Cubic V6PtZn from first principles

This crystal was built from V6PtIn (Pm-3; itself a constructed crystal) by replacing In by Zn.

Our DFT code relaxed the cell in r2SCAN, with our DFT code's soft PAW datasets, plane waves to 500 eV, Gaussian smearing of 0.1 eV. That geometry also served for the hybrid HSE06 (our DFT code). A copy was also relaxed with PBEsol (our DFT code) and the machine-learned potential MACE-MPA-0.

Computing times, on virtual CPUs of a shared Intel Xeon server
Method | k-points | One run
r2SCAN (our DFT code) | 7×7×7 | 45 s on 1 CPU
PBEsol (our DFT code) | 7×7×7 | 26 s on 1 CPU
MS-PBEl (VASP) | 7×7×7 | not given
r2SCAN+D3(BJ) (our DFT code) | 7×7×7 | 25 s on 1 CPU
HSE06 (our DFT code) | 6×6×6 | 69 s on 4 CPUs
MACE-MPA-0 | n/a | 1.1 s on 1 CPU
One run is the wall time to compute the 8-atom cell from scratch, at fixed geometry with those k-points, plus any analysis of its bands, orbitals and charges, which differs between methods.

HSE06 tends to make a metal's bands too wide and its moments too large, so a GGA is often nearer to measurement. The density of states is a broadened average over interpolated bands, and can be 20% or more from the value at the Fermi level itself. A review of the runs doubts the density of states from r2SCAN (our DFT code), r2SCAN+D3(BJ) (our DFT code) and MS-PBEl (VASP), as the average over energy may be far from the value at the Fermi level itself, and can even change the other way.

The crystal is cubic (Pm-3). Its primitive cell in POSCAR format:
V6PtZn
1.0
4.7593 0 0
0 4.7593 0
0 0 4.7593
V Zn Pt
6 1 1
Direct
0.2494 0 0.5
0.7506 0 0.5
0.5 0.2494 0
0.5 0.7506 0
0 0.5 0.2494
0 0.5 0.7506
0.5 0.5 0.5
0 0 0

Property | r2SCAN | HSE06 | PBEsol | MACE-MPA-0
Formation energy (eV/atom) | −0.267 | n/a | −0.245 | −0.196
Volume per atom (Å³) | 13.48 | n/a | 13.23 | 13.69
Bulk modulus (GPa) | n/a | n/a | 211 | 155
Density of states at E_F (states/eV per atom) | 1.14 | 0.78 | 1.35 | n/a
Shear modulus (GPa) | n/a | n/a | 100 | 62
Debye temperature from elasticity (K) | n/a | n/a | 471 | 375
Highest phonon at Γ (cm⁻¹) | n/a | n/a | 289 | 194

It has no band gap in r2SCAN, and the states at the Fermi level are mainly V d. It has none in HSE06 either.

At 0 K, r2SCAN finds no imaginary vibration in a supercell of 216 atoms.